Relaxed structures from a DFT study of these cases:
- Al on Ga's site with added F near the interface of amorphous SiO2 on amorphous InGaZnO4 (model 2)
- Al on Ga's site near the interface of amorphous SiO2 on amorphous InGaZnO4 (model 2)

They can include metastable forms and reference structures, such as a clean host or a free molecule. Learned potentials proposed many of the starting structures, and made any amorphous part.

A periodic cell (AlFGa19In20O150Si35Zn20, charge +1), relaxed in r2SCAN:
246
Lattice="11 0 0 0 11 0 0 0 26.7144" pbc="T T T"
In 8.395 5.779 0.085
In 10.986 9.026 0.061
Zn 9.018 1.152 0.231
O 6.981 1.446 0.163
O 3.522 9.049 0.154
O 7.243 3.946 0.539
Zn 10.722 3.509 0.605
O 6.707 6.902 0.744
O 6.784 9.475 0.907
Zn 5.879 0.16 0.962
O 9.733 10.538 0.995
Ga 2.538 10.512 1.099
Zn 2.659 7.558 1.233
O 9.725 7.8 1.293
Zn 2.349 2.546 1.701
O 3.947 6.233 1.692
O 4.217 0.051 1.795
O 9.546 2.405 1.805
O 1.435 9.169 1.814
O 1.015 4.075 2.009
O 9.071 5.319 2.097
O 1.609 0.845 2.151
Zn 10.703 6.543 2.336
In 8.479 9.219 2.257
Zn 10.556 0.713 2.439
In 7.885 3.429 2.578
In 5.713 6.651 2.584
O 3.499 3.306 2.982
O 1.472 6.823 2.952
In 2.822 5.232 3.177
O 6.596 1.999 3.372
O 7.454 7.634 3.459
Ga 4.548 10.257 3.458
O 8.929 10.801 3.545
O 6.744 5.06 3.645
Ga 1.612 8.582 3.632
O 3.518 8.749 3.714
In 0.043 3.589 3.771
Ga 8.482 5.982 3.826
O 6.346 10.175 3.755
Zn 4.804 2.382 4.002
Zn 1.908 0.809 4.219
O 0.166 1.63 4.273
Ga 7.352 0.647 4.412
O 9.139 4.061 4.408
O 4.424 6.246 4.42
O 10.047 6.74 4.43
O 3.834 0.619 4.487
O 0.901 10.003 4.618
Zn 10.082 0.096 5.145
O 1.526 4.623 5.082
Zn 6.858 8.676 5.105
Ga 5.722 5.137 5.32
Ga 3.702 7.709 5.446
O 8.605 1.322 5.65
O 4.572 3.625 5.601
O 1.775 7.771 5.55
O 5.006 9.009 5.975
Ga 2.764 3.612 6.127
In 0.247 6.316 6.086
O 6.633 6.727 6.142
O 8.269 9.548 6.119
O 6.147 0.918 6.224
O 2.394 1.79 6.348
In 9.017 3.224 6.395
O 7.031 4.223 6.417
In 4.248 0.077 6.512
Ga 1.067 9.467 6.459
O 10.965 10.959 6.936
O 3.953 6.675 7.033
O 9.539 5.298 7.128
Zn 6.129 2.644 7.171
Zn 7.832 0.361 7.277
Ga 7.729 5.789 7.319
O 2.659 9.865 7.279
Ga 0.877 1.466 7.414
O 10.868 2.998 7.404
Zn 5.542 7.755 7.482
O 10.845 8.31 7.451
Ga 9.03 8.813 7.577
O 2.807 4.129 7.889
O 8.025 2.254 8.126
O 1.03 6.093 8.177
Ga 2.925 5.967 8.348
O 8.187 7.378 8.392
O 4.385 0.576 8.605
Zn 10.923 4.519 8.594
Zn 3.285 2.486 8.834
O 8.355 10.104 8.79
O 5.369 2.978 8.913
O 1.63 1.43 9.109
O 7.166 5.211 9.086
O 5.383 8.661 9.1
Ga 0.633 7.806 9.217
In 3.526 9.683 9.177
O 2.549 7.722 9.556
Ga 5.546 4.601 9.663
Ga 8.572 2.688 9.801
O 4.148 5.747 9.796
Ga 8.701 6.157 9.838
O 0.479 9.556 10.045
Zn 9.825 10.576 9.998
O 9.49 4.378 10.142
O 9.931 1.504 10.193
O 10.314 7.056 10.255
In 7.043 8.94 10.261
In 5.169 1.317 10.457
Ga 0.659 2.001 10.533
O 3.692 2.782 10.809
O 1.075 3.784 10.925
O 7.348 2.194 11.138
Ga 3.674 7.066 11.139
O 3.496 10.602 11.073
O 7.86 7.085 11.215
O 6.088 10.617 11.283
O 8.719 9.711 11.509
O 6.082 4.813 11.609
Al 2.694 3.902 11.679
In 1.56 10.121 11.731
Zn 10.611 4.704 11.889
O 5.282 7.834 11.926
O 0.905 1.096 12.105
O 2.963 5.63 12.188
In 9.694 7.958 12.231
O 2.693 8.259 12.268
In 7.616 0.336 12.44
F 5.16 4.114 12.545
Zn 7.276 3.247 12.803
In 4.376 9.633 12.787
O 10.778 6.303 12.871
In 6.742 6.558 12.9
Zn 1.467 7.048 13.181
O 0.308 9.074 13.296
O 2.599 3.407 13.367
O 6.236 1.81 13.497
O 8.096 4.812 13.535
O 10.337 3.509 13.63
O 9.01 0.75 13.807
O 2.467 10.475 13.793
In 0.951 2.122 13.88
O 8.247 7.659 13.88
O 5.642 10.462 14.187
In 3.446 5.061 14.26
O 5.286 6.221 14.421
Si 1.151 9.86 14.478
Si 9.206 4.179 14.607
Si 5.657 0.976 14.774
O 0.194 0.09 14.975
Si 9.551 0.052 15.132
O 2.181 6.508 15.071
O 4.199 1.527 15.239
O 8.264 3.109 15.398
Si 8.198 8.18 15.416
O 8.937 9.598 15.403
O 4.033 8.242 15.614
O 1.675 2.491 15.706
Si 5.303 7.24 15.727
O 1.436 8.914 15.747
O 9.858 5.088 15.784
O 6.616 8.141 15.802
O 6.657 1.154 16.052
Si 3.192 2.406 16.136
O 3.903 3.984 16.141
Si 2.525 7.771 16.058
O 9.274 0.925 16.45
Si 8.016 1.929 16.485
O 8.914 7.319 16.557
O 5.095 6.225 16.965
Si 9.4 5.896 17.126
Si 4.654 4.743 17.433
O 2.545 7.517 17.634
O 3.176 1.952 17.669
O 5.923 3.893 17.868
O 8.202 5.139 17.904
O 8.02 2.492 17.99
O 10.566 6.173 18.201
O 0.758 0.785 18.409
Si 7.407 3.878 18.53
O 3.625 4.829 18.643
Si 2.027 1.774 18.793
Si 2.586 7.921 19.207
O 1.407 3.189 19.265
O 9.876 9.777 19.264
O 3.002 9.458 19.458
Si 10.864 0.056 19.57
Si 10.87 6.553 19.759
O 1.146 7.534 19.802
O 2.905 1.083 19.968
O 3.666 7.04 20.001
O 7.391 3.888 20.136
Si 3.803 5.447 20.145
O 9.933 1.142 20.354
O 0.137 5.147 20.536
O 9.701 7.434 20.468
Si 2.569 10.607 20.531
Si 9.298 8.999 20.619
O 0.972 10.51 20.631
Si 1.271 3.987 20.671
O 5.269 5.228 20.704
O 2.667 4.737 21.035
O 7.705 9.059 20.971
Si 6.499 4.452 21.375
Si 9.396 0.602 21.798
O 1.004 2.858 21.795
O 9.83 9.992 21.844
O 7.774 0.549 21.895
O 3.199 10.484 21.983
O 5.874 3.249 22.25
Si 7.243 10.023 22.227
O 7.335 5.486 22.257
O 5.653 9.881 22.322
O 10.038 1.531 22.947
Si 4.405 10.614 23.026
Si 0.465 2.267 23.19
O 4.877 1.11 23.391
O 9.61 4.986 23.408
O 8.812 7.408 23.374
Si 8.254 5.885 23.524
Si 5.31 2.638 23.617
O 7.844 9.742 23.716
O 1.383 1.215 24.035
O 3.955 3.373 24.185
O 0.475 3.485 24.237
O 0.929 6.014 24.286
Si 8.868 8.672 24.387
O 3.89 9.922 24.383
Si 10.771 4.897 24.502
O 6.462 2.825 24.756
O 3.204 7.356 24.811
O 10.307 9.176 24.842
O 7.544 5.638 24.926
Si 2.046 6.378 25.398
Si 3.995 8.662 25.376
O 5.575 8.316 25.453
Si 1.204 1.264 25.659
Si 3.462 3.529 25.716
O 8.158 8.186 25.796
O 2.746 4.963 25.919
O 10.227 4.91 26.054
O 10.784 1.828 26.203
O 2.38 2.363 26.258
O 1.529 10.805 26.266
Si 6.366 2.907 26.376
Si 6.732 8.246 26.546
O 1.292 7.146 26.607
O 4.759 3.182 26.673

A periodic cell (AlFGa19In20O150Si35Zn20, charge +1), relaxed in r2SCAN:
246
Lattice="11 0 0 0 11 0 0 0 26.7144" pbc="T T T"
In 8.347 5.71 0.016
In 0.007 9.05 0.091
Zn 9.014 1.176 0.222
O 6.973 1.415 0.16
O 3.537 9.06 0.174
O 7.236 3.905 0.517
Zn 10.725 3.523 0.603
O 6.698 6.865 0.731
Zn 5.878 0.114 0.94
O 6.819 9.45 0.906
Ga 2.561 10.529 1.126
O 9.742 10.587 1.051
Zn 2.663 7.577 1.245
O 9.768 7.891 1.37
Zn 2.352 2.556 1.694
O 3.947 6.236 1.672
O 4.241 0.057 1.821
O 9.539 2.416 1.786
O 1.447 9.196 1.828
O 1.018 4.077 2.011
O 9.07 5.347 2.046
O 1.637 0.858 2.204
Zn 10.711 6.548 2.322
In 8.468 9.239 2.307
Zn 10.561 0.753 2.472
In 7.887 3.437 2.571
In 5.716 6.647 2.572
O 1.492 6.848 2.92
O 3.509 3.31 2.973
In 2.829 5.242 3.168
O 6.612 2.027 3.418
O 7.46 7.639 3.45
Ga 4.586 10.26 3.487
O 6.757 5.069 3.622
Ga 1.613 8.601 3.644
O 8.979 10.859 3.558
O 3.527 8.765 3.694
In 0.067 3.618 3.796
Ga 8.495 5.988 3.799
O 6.404 10.199 3.751
Zn 4.805 2.393 4.017
O 0.132 1.629 4.233
Zn 1.927 0.864 4.319
O 9.141 4.059 4.374
O 4.442 6.252 4.387
O 10.079 6.718 4.392
O 3.884 0.616 4.53
Ga 7.339 0.688 4.478
O 0.888 10.03 4.633
O 1.546 4.663 5.053
Zn 6.908 8.66 5.123
Zn 10.065 0.015 5.192
Ga 5.736 5.149 5.312
Ga 3.723 7.718 5.414
O 1.793 7.798 5.522
O 4.573 3.646 5.596
O 8.659 1.309 5.694
O 5.045 9.018 5.917
O 8.406 9.532 6.019
Ga 2.766 3.644 6.112
In 0.242 6.353 6.106
O 6.643 6.74 6.119
O 6.214 0.962 6.249
O 2.304 1.838 6.202
In 9.025 3.275 6.392
O 7.043 4.234 6.383
In 4.355 0.042 6.548
Ga 1.109 9.484 6.475
O 0.004 0 6.925
O 3.965 6.677 6.98
O 9.55 5.328 7.08
Zn 6.13 2.721 7.256
Ga 7.743 5.814 7.314
O 2.707 9.903 7.261
Zn 7.876 0.438 7.363
Ga 0.888 1.533 7.399
O 10.864 3.045 7.393
O 10.882 8.334 7.43
Zn 5.54 7.743 7.479
Ga 9.053 8.839 7.57
O 2.792 4.121 7.878
O 8.002 2.328 8.127
O 1.058 6.095 8.152
Ga 2.963 5.978 8.333
O 8.208 7.408 8.356
O 4.391 0.677 8.608
Zn 10.97 4.531 8.652
O 8.397 10.151 8.735
Zn 3.366 2.556 8.899
O 5.452 8.883 8.931
O 5.347 3.096 8.971
O 7.224 5.224 9.039
O 1.683 1.521 9.064
Ga 0.669 7.836 9.221
In 3.526 9.728 9.194
O 2.574 7.747 9.494
O 4.225 5.815 9.71
Ga 8.57 2.733 9.831
Ga 8.714 6.18 9.835
Ga 5.669 4.676 9.9
O 0.54 9.612 9.985
Zn 9.839 10.571 10.004
O 9.949 1.526 10.118
O 9.518 4.395 10.132
O 10.332 7.095 10.227
In 6.962 8.912 10.343
In 5.216 1.342 10.538
Ga 0.678 2.006 10.519
O 3.694 2.757 10.878
O 1.082 3.798 10.882
O 7.301 2.183 11.069
Ga 3.718 7.036 11.099
O 3.49 10.615 11.072
O 7.899 7.12 11.2
O 6.1 10.616 11.318
O 8.731 9.738 11.467
Al 2.676 3.903 11.716
O 5.962 4.779 11.684
O 5.328 7.898 11.693
In 1.557 10.096 11.752
Zn 10.564 4.625 11.934
O 0.897 1.082 12.073
O 3.034 5.609 12.16
O 2.717 8.223 12.226
In 9.644 7.967 12.286
In 7.689 0.444 12.367
Zn 6.722 3.411 12.846
O 10.845 6.312 12.756
In 6.698 6.403 12.803
In 4.393 9.581 12.757
Zn 1.557 6.959 13.186
O 0.283 9.046 13.26
O 6.145 1.648 13.372
O 2.519 3.44 13.388
O 8.126 4.771 13.442
O 10.338 3.473 13.595
O 9.056 0.732 13.779
O 2.424 10.414 13.785
In 0.936 2.092 13.876
O 8.154 7.617 13.854
In 3.659 5.019 14.235
O 5.167 6.672 14.233
F 5.484 4.075 14.301
O 5.488 10.384 14.263
Si 9.149 4.114 14.539
Si 1.11 9.805 14.481
Si 5.553 0.933 14.73
O 0.175 0.039 14.994
O 2.306 6.5 15.016
Si 9.533 0.014 15.117
O 4.128 1.556 15.204
O 8.228 3.038 15.329
O 8.942 9.544 15.331
Si 8.156 8.15 15.391
O 1.584 2.383 15.733
O 9.812 5.011 15.739
Si 5.257 7.385 15.694
O 1.355 8.822 15.727
O 3.984 8.38 15.805
O 6.616 8.2 15.903
O 6.587 1.127 15.977
Si 3.113 2.385 16.142
Si 2.506 7.744 16.071
O 3.688 3.979 16.22
O 9.19 0.862 16.436
Si 7.945 1.886 16.426
O 8.918 7.272 16.492
O 5.034 6.18 16.772
Si 9.36 5.84 17.068
Si 4.575 4.756 17.379
O 2.441 7.43 17.643
O 3.133 1.864 17.662
O 5.843 3.894 17.806
O 8.142 5.111 17.845
O 7.927 2.464 17.93
O 10.499 6.114 18.185
O 0.71 0.754 18.441
Si 7.324 3.859 18.454
O 3.631 4.897 18.657
Si 1.999 1.73 18.795
Si 2.5 7.893 19.195
O 1.404 3.162 19.259
O 9.84 9.745 19.299
O 2.902 9.441 19.419
Si 10.822 0.028 19.598
Si 10.805 6.507 19.734
O 1.062 7.511 19.802
O 2.866 1.051 19.991
O 3.589 7.068 20.043
O 7.3 3.879 20.067
Si 3.775 5.478 20.163
O 9.883 1.106 20.39
O 0.104 5.11 20.523
O 9.636 7.384 20.466
Si 2.521 10.57 20.529
Si 9.264 8.954 20.64
Si 1.256 3.969 20.654
O 0.925 10.501 20.678
O 5.232 5.288 20.766
O 2.644 4.726 21.033
O 7.673 9.027 21.01
Si 6.478 4.464 21.337
Si 9.381 0.56 21.838
O 0.988 2.841 21.79
O 9.795 9.942 21.883
O 7.76 0.516 21.975
O 3.178 10.406 21.972
O 5.873 3.27 22.247
O 7.388 5.471 22.188
Si 7.226 9.987 22.269
O 5.638 9.857 22.369
O 10.047 1.491 22.979
Si 4.371 10.601 23.016
Si 0.47 2.247 23.186
O 4.812 1.12 23.333
O 9.629 4.947 23.393
O 8.867 7.37 23.392
Si 8.274 5.849 23.477
Si 5.285 2.631 23.586
O 7.815 9.675 23.763
O 1.393 1.202 24.045
O 3.946 3.38 24.185
O 0.499 3.468 24.241
O 0.934 6.012 24.297
Si 8.876 8.632 24.404
O 3.878 9.942 24.407
Si 10.787 4.88 24.489
O 6.434 2.766 24.743
O 3.209 7.364 24.836
O 7.518 5.584 24.856
O 10.288 9.195 24.889
Si 2.047 6.383 25.41
Si 4.002 8.675 25.386
O 5.585 8.332 25.466
Si 1.205 1.269 25.663
Si 3.458 3.532 25.713
O 8.18 8.097 25.812
O 2.746 4.965 25.933
O 10.222 4.902 26.038
O 10.783 1.829 26.209
O 2.374 2.369 26.27
O 1.529 10.819 26.304
Si 6.348 2.867 26.358
Si 6.749 8.217 26.548
O 1.292 7.157 26.619
O 4.751 3.168 26.673

A periodic cell (AlFGa19In20O150Si35Zn20, charge +1), relaxed in r2SCAN:
246
Lattice="11 0 0 0 11 0 0 0 26.7144" pbc="T T T"
In 10.976 9.033 0.042
In 8.396 5.802 0.087
O 3.517 9.065 0.147
Zn 9.012 1.171 0.24
O 6.979 1.463 0.183
O 7.244 3.957 0.54
Zn 10.73 3.523 0.592
O 6.703 6.918 0.738
Zn 5.858 0.171 0.95
O 6.762 9.488 0.906
O 9.719 10.546 0.984
Ga 2.526 10.509 1.092
Zn 2.653 7.564 1.223
O 9.711 7.808 1.265
Zn 2.368 2.53 1.699
O 3.945 6.241 1.665
O 4.195 0.087 1.793
O 1.427 9.171 1.812
O 9.572 2.427 1.851
O 1.032 4.061 1.991
O 9.071 5.331 2.093
O 1.576 0.843 2.152
In 8.472 9.235 2.24
Zn 10.697 6.569 2.321
Zn 10.54 0.698 2.446
In 7.873 3.457 2.582
In 5.704 6.669 2.576
O 1.474 6.819 2.938
O 3.526 3.306 2.957
In 2.823 5.223 3.141
O 6.59 2.041 3.406
O 7.453 7.668 3.431
Ga 4.549 10.302 3.457
O 8.929 10.834 3.531
O 6.743 5.089 3.646
Ga 1.623 8.58 3.631
In 0.004 3.545 3.709
O 3.531 8.787 3.7
Ga 8.471 6.003 3.82
O 6.345 10.237 3.777
Zn 4.798 2.417 4.052
Zn 1.893 0.748 4.173
Ga 7.365 0.696 4.427
O 0.211 1.643 4.376
O 9.139 4.074 4.405
O 4.423 6.263 4.384
O 10.037 6.799 4.372
O 3.803 0.643 4.521
O 0.87 9.989 4.613
O 1.507 4.605 5.039
Zn 6.917 8.692 5.095
Zn 10.059 0.058 5.153
Ga 5.711 5.174 5.34
Ga 3.731 7.723 5.429
O 1.801 7.788 5.504
O 4.529 3.679 5.606
O 8.622 1.346 5.674
O 5.067 9 5.938
In 0.273 6.311 5.96
Ga 2.736 3.684 6.133
O 6.68 6.757 6.092
O 8.325 9.578 6.119
O 6.151 0.979 6.294
In 8.998 3.259 6.422
O 7.002 4.23 6.428
Ga 1.075 9.459 6.473
In 4.337 10.992 6.491
O 2.44 1.868 6.558
O 10.986 10.98 6.917
O 9.54 5.308 7.017
O 4.065 6.65 6.979
O 2.724 9.816 7.188
Zn 7.853 0.37 7.311
Zn 6.155 2.703 7.328
Ga 7.747 5.833 7.303
Ga 0.803 1.516 7.367
Zn 5.595 7.788 7.493
O 10.848 8.364 7.524
O 10.821 3.028 7.576
Ga 9.013 8.815 7.617
O 2.809 4.12 7.938
O 1.201 6.149 7.873
O 7.987 2.255 8.168
Ga 3.02 5.99 8.302
O 8.164 7.386 8.406
Zn 3.412 2.39 8.509
Zn 10.989 4.699 8.531
O 4.304 0.615 8.581
O 8.332 10.1 8.822
O 7.123 5.204 9.006
O 5.305 2.99 9.112
O 5.331 8.789 9.05
O 1.518 1.304 9.22
Ga 0.555 7.586 9.202
In 3.385 9.709 9.184
O 2.479 7.719 9.536
O 1.241 10.855 9.525
O 10.46 6.167 9.749
O 4.177 5.784 9.777
Ga 8.447 2.562 9.906
Ga 5.622 4.638 9.926
Ga 8.621 5.94 9.896
Zn 9.777 10.448 10.115
O 9.84 1.391 10.215
In 6.976 8.874 10.32
In 5.223 1.178 10.402
O 0.002 8.888 10.54
O 9.026 4.173 10.62
Ga 0.465 2.017 10.667
F 3.527 2.861 10.908
O 0.958 3.772 10.915
O 7.155 1.979 11.128
Ga 3.706 7.075 11.111
O 3.497 10.705 11.086
O 8.011 7.109 11.181
O 6.015 10.509 11.361
O 8.581 9.755 11.617
Al 2.511 4.011 11.722
O 5.917 4.738 11.738
In 1.516 10.106 11.691
O 5.339 7.817 11.844
Zn 10.395 4.686 11.95
O 0.861 1.088 12.17
O 2.939 5.672 12.177
O 2.744 8.31 12.217
In 9.687 8.086 12.292
In 7.468 0.309 12.602
Zn 6.964 3.374 12.623
O 10.812 6.394 12.642
In 6.75 6.394 12.778
In 4.392 9.658 12.757
Zn 1.462 7.119 13.156
O 2.549 3.446 13.368
O 0.362 9.069 13.367
O 6.149 1.927 13.569
O 8.053 4.721 13.582
O 10.33 3.491 13.666
O 8.217 7.557 13.85
O 2.48 10.512 13.785
O 8.964 0.724 13.871
In 0.92 2.122 13.948
In 3.466 5.085 14.245
O 5.67 10.536 14.156
O 5.274 6.229 14.376
Si 1.189 9.905 14.514
Si 9.15 4.098 14.633
Si 5.605 1.035 14.809
O 0.186 0.112 15.006
O 2.179 6.553 15.03
Si 9.536 10.993 15.161
O 4.125 1.513 15.272
O 9.017 9.484 15.329
Si 8.19 8.108 15.372
O 8.308 3.022 15.497
O 4.049 8.252 15.591
Si 5.317 7.244 15.68
O 1.653 2.554 15.753
O 9.835 5.053 15.77
O 6.609 8.173 15.751
O 1.488 8.979 15.795
Si 2.545 7.793 16.046
O 6.586 1.154 16.105
O 3.912 4.002 16.137
Si 3.171 2.444 16.17
O 9.184 0.766 16.526
Si 7.985 1.845 16.549
O 8.834 7.25 16.56
O 5.133 6.232 16.931
Si 9.392 5.85 17.117
Si 4.681 4.763 17.422
O 2.58 7.505 17.619
O 3.175 1.993 17.702
O 5.936 3.897 17.867
O 8.255 5.056 17.946
O 7.977 2.406 18.059
O 10.567 6.185 18.173
O 0.751 0.807 18.404
Si 7.408 3.827 18.553
O 3.647 4.859 18.632
Si 2.014 1.797 18.806
Si 2.59 7.932 19.186
O 9.856 9.799 19.248
O 1.387 3.21 19.271
O 3 9.473 19.438
Si 10.853 0.069 19.555
Si 10.864 6.572 19.728
O 1.141 7.554 19.765
O 2.882 1.098 19.984
O 3.659 7.06 20.006
Si 3.804 5.468 20.138
O 7.37 3.863 20.16
O 9.935 1.159 20.35
O 9.696 7.452 20.443
O 0.133 5.178 20.529
Si 2.555 10.61 20.519
Si 9.286 9.014 20.599
O 0.958 10.505 20.611
Si 1.261 4.016 20.671
O 5.264 5.247 20.713
O 2.666 4.754 21.023
O 7.694 9.071 20.958
Si 6.483 4.455 21.383
Si 9.389 0.614 21.787
O 0.993 2.894 21.804
O 9.817 10.003 21.831
O 7.765 0.564 21.882
O 3.182 10.481 21.975
Si 7.233 10.038 22.209
O 5.849 3.259 22.261
O 7.323 5.486 22.266
O 5.642 9.898 22.307
O 10.029 1.539 22.942
Si 4.389 10.619 23.014
Si 0.452 2.282 23.187
O 4.856 1.113 23.396
O 9.602 4.997 23.409
O 8.798 7.419 23.37
Si 8.245 5.895 23.525
Si 5.293 2.64 23.623
O 7.83 9.758 23.702
O 1.369 1.227 24.035
O 3.94 3.377 24.195
O 0.457 3.487 24.252
O 0.925 6.018 24.28
Si 8.853 8.69 24.373
O 3.876 9.923 24.371
Si 10.762 4.907 24.501
O 6.447 2.823 24.764
O 3.198 7.358 24.812
O 10.295 9.193 24.826
O 7.542 5.653 24.932
Si 2.038 6.382 25.394
O 5.565 8.324 25.447
Si 3.985 8.669 25.367
Si 1.191 1.274 25.657
Si 3.452 3.536 25.724
O 8.145 8.217 25.788
O 2.731 4.966 25.926
O 10.224 4.926 26.055
O 10.772 1.836 26.214
O 2.372 2.363 26.265
O 1.512 10.812 26.265
Si 6.359 2.92 26.382
Si 6.721 8.261 26.539
O 1.283 7.159 26.598
O 4.752 3.192 26.682

A periodic cell (AlFGa19In20O150Si35Zn20, charge +1), relaxed in r2SCAN:
246
Lattice="11 0 0 0 11 0 0 0 26.7144" pbc="T T T"
In 10.977 8.994 0.035
In 8.415 5.793 0.116
O 3.526 9.017 0.136
Zn 9.015 1.133 0.219
O 6.983 1.45 0.165
Zn 10.727 3.486 0.586
O 7.245 3.949 0.556
O 6.716 6.908 0.759
O 6.75 9.472 0.904
Zn 5.869 0.171 0.963
O 9.719 10.505 0.972
Ga 2.535 10.47 1.059
Zn 2.659 7.515 1.199
O 9.709 7.757 1.267
Zn 2.354 2.51 1.675
O 3.95 6.206 1.683
O 4.197 0.036 1.784
O 9.558 2.388 1.823
O 1.436 9.129 1.78
O 1.02 4.031 1.991
O 1.581 0.809 2.102
O 9.075 5.295 2.125
In 8.459 9.194 2.228
Zn 10.539 0.673 2.416
Zn 10.683 6.524 2.353
In 7.878 3.414 2.584
In 5.707 6.635 2.592
O 1.466 6.777 2.918
O 3.499 3.269 2.96
In 2.819 5.192 3.157
O 6.58 1.987 3.366
Ga 4.539 10.245 3.446
O 7.458 7.622 3.453
O 8.909 10.791 3.509
Ga 1.621 8.523 3.596
In 0.012 3.522 3.724
O 6.742 5.046 3.653
O 3.521 8.729 3.708
O 6.334 10.185 3.76
Ga 8.474 5.956 3.853
Zn 4.793 2.368 4.018
Zn 1.889 0.695 4.11
O 0.207 1.588 4.314
Ga 7.343 0.651 4.414
O 9.137 4.014 4.424
O 4.406 6.218 4.417
O 3.789 0.602 4.489
O 10.037 6.718 4.453
O 0.894 9.933 4.559
Zn 10.052 0.016 5.099
O 1.486 4.575 5.056
Zn 6.89 8.65 5.099
Ga 5.711 5.11 5.33
O 1.764 7.711 5.522
Ga 3.709 7.695 5.45
O 4.539 3.615 5.583
O 8.615 1.288 5.652
O 5.058 8.979 5.932
Ga 2.734 3.634 6.105
In 0.247 6.254 6.095
O 6.628 6.686 6.128
O 8.29 9.531 6.12
O 6.146 0.951 6.245
In 9.034 3.17 6.426
O 7.021 4.17 6.417
Ga 1.081 9.385 6.414
In 4.312 10.995 6.47
O 2.469 1.82 6.584
O 10.946 10.86 6.832
O 3.969 6.716 7.049
O 9.548 5.206 7.124
O 2.718 9.774 7.166
Zn 7.825 0.318 7.278
Zn 6.146 2.661 7.309
Ga 7.724 5.745 7.304
Ga 0.838 1.34 7.389
O 10.868 2.88 7.542
Zn 5.569 7.768 7.5
O 10.867 8.302 7.52
Ga 9.039 8.806 7.603
O 2.858 4.176 7.853
O 1.05 6.047 8.147
O 7.979 2.209 8.158
O 8.207 7.332 8.326
Ga 2.946 5.985 8.353
Zn 3.425 2.44 8.472
O 4.401 0.627 8.551
Zn 10.895 4.515 8.645
O 8.341 10.084 8.811
O 1.466 0.494 9.001
O 5.345 8.801 9.043
O 5.293 3.058 9.09
O 7.14 5.196 9.053
In 3.419 9.763 9.154
Ga 0.582 7.723 9.27
O 1.937 1.764 9.598
O 2.481 7.796 9.559
Ga 8.539 2.653 9.837
O 4.111 5.801 9.833
Ga 8.64 6.122 9.817
Ga 5.6 4.699 9.946
Zn 9.726 10.583 10.111
O 9.951 1.502 10.182
O 9.438 4.298 10.173
O 10.35 6.752 10.207
In 5.264 1.314 10.364
In 6.922 8.959 10.358
O 0.155 9.277 10.447
Ga 0.537 2.147 10.76
O 1.067 3.907 11.016
O 3.428 10.7 11.048
O 7.274 2.134 11.114
F 3.775 2.978 11.139
Ga 3.674 7.142 11.153
O 7.891 7.165 11.153
O 5.992 10.659 11.352
O 8.573 9.794 11.59
O 5.931 4.819 11.748
Al 2.626 4.081 11.82
In 1.516 10.184 11.77
Zn 10.527 4.864 11.895
O 5.305 7.931 11.855
O 0.836 1.15 12.241
In 9.705 8.069 12.162
O 2.998 5.746 12.274
O 2.713 8.35 12.278
In 7.494 0.396 12.58
Zn 6.934 3.452 12.66
In 6.72 6.487 12.793
In 4.362 9.728 12.771
O 10.781 6.448 12.874
Zn 1.444 7.212 13.272
O 0.344 9.13 13.403
O 6.143 1.961 13.529
O 2.556 3.524 13.468
O 8.08 4.813 13.522
O 10.331 3.559 13.605
O 8.99 0.782 13.845
O 8.198 7.672 13.804
O 2.483 10.565 13.818
In 0.91 2.214 14.002
O 5.655 10.588 14.158
In 3.464 5.175 14.331
O 5.286 6.305 14.415
Si 1.182 9.963 14.547
Si 9.164 4.173 14.581
Si 5.598 1.092 14.794
O 0.191 0.179 15.032
O 2.185 6.632 15.115
Si 9.54 0.063 15.153
O 4.127 1.589 15.262
Si 8.211 8.175 15.341
O 9.004 9.569 15.349
O 8.279 3.1 15.419
O 4.071 8.33 15.643
Si 5.335 7.315 15.722
O 1.646 2.595 15.817
O 9.857 5.067 15.762
O 6.643 8.218 15.788
O 1.506 9.06 15.84
O 6.587 1.237 16.079
Si 2.567 7.881 16.109
Si 3.177 2.493 16.193
O 3.91 4.055 16.181
O 9.189 0.873 16.497
Si 7.985 1.944 16.506
O 8.905 7.299 16.489
O 5.125 6.294 16.963
Si 9.415 5.901 17.088
Si 4.672 4.827 17.461
O 3.204 2.009 17.717
O 2.607 7.581 17.676
O 5.929 3.967 17.905
O 8.242 5.155 17.919
O 7.996 2.513 18.012
O 10.585 6.218 18.159
O 0.772 0.823 18.418
Si 7.421 3.916 18.545
O 3.629 4.918 18.661
Si 2.033 1.818 18.814
O 9.885 9.809 19.247
O 1.399 3.231 19.27
Si 2.597 7.97 19.25
O 3.008 9.506 19.509
Si 10.864 0.092 19.565
Si 10.866 6.589 19.721
O 1.14 7.574 19.796
O 2.895 1.135 20.006
O 3.656 7.089 20.078
O 7.401 3.933 20.154
Si 3.792 5.492 20.181
O 9.916 1.169 20.344
O 9.687 7.46 20.429
O 0.123 5.189 20.514
Si 9.289 9.024 20.587
O 0.959 10.559 20.649
Si 2.558 10.66 20.565
Si 1.252 4.03 20.672
O 5.252 5.24 20.742
O 7.694 9.079 20.936
O 2.648 4.77 21.051
Si 6.492 4.464 21.391
Si 9.377 0.618 21.782
O 0.969 2.902 21.797
O 9.81 10.008 21.826
O 7.755 0.563 21.881
O 3.178 10.544 22.023
O 5.885 3.236 22.247
Si 7.229 10.033 22.197
O 7.301 5.494 22.301
O 5.637 9.889 22.288
O 10.018 1.537 22.94
Si 4.413 10.622 23.033
Si 0.445 2.275 23.18
O 4.919 1.098 23.436
O 9.586 4.978 23.422
O 8.805 7.41 23.38
Si 8.241 5.892 23.549
Si 5.332 2.637 23.622
O 7.823 9.744 23.69
O 1.369 1.216 24.013
O 3.966 3.364 24.178
O 0.45 3.47 24.255
O 0.918 5.995 24.264
Si 8.85 8.687 24.374
O 3.908 9.907 24.382
Si 10.755 4.888 24.505
O 6.48 2.852 24.763
O 3.196 7.338 24.779
O 10.293 9.191 24.824
O 7.552 5.662 24.965
Si 2.041 6.359 25.367
O 5.57 8.267 25.441
Si 3.997 8.634 25.355
Si 1.202 1.247 25.637
Si 3.464 3.516 25.704
O 8.148 8.227 25.795
O 2.742 4.948 25.901
O 10.229 4.906 26.064
O 10.783 1.8 26.206
O 2.382 2.344 26.24
O 1.533 10.782 26.229
Si 6.372 2.917 26.381
Si 6.72 8.24 26.541
O 1.288 7.131 26.575
O 4.759 3.175 26.67
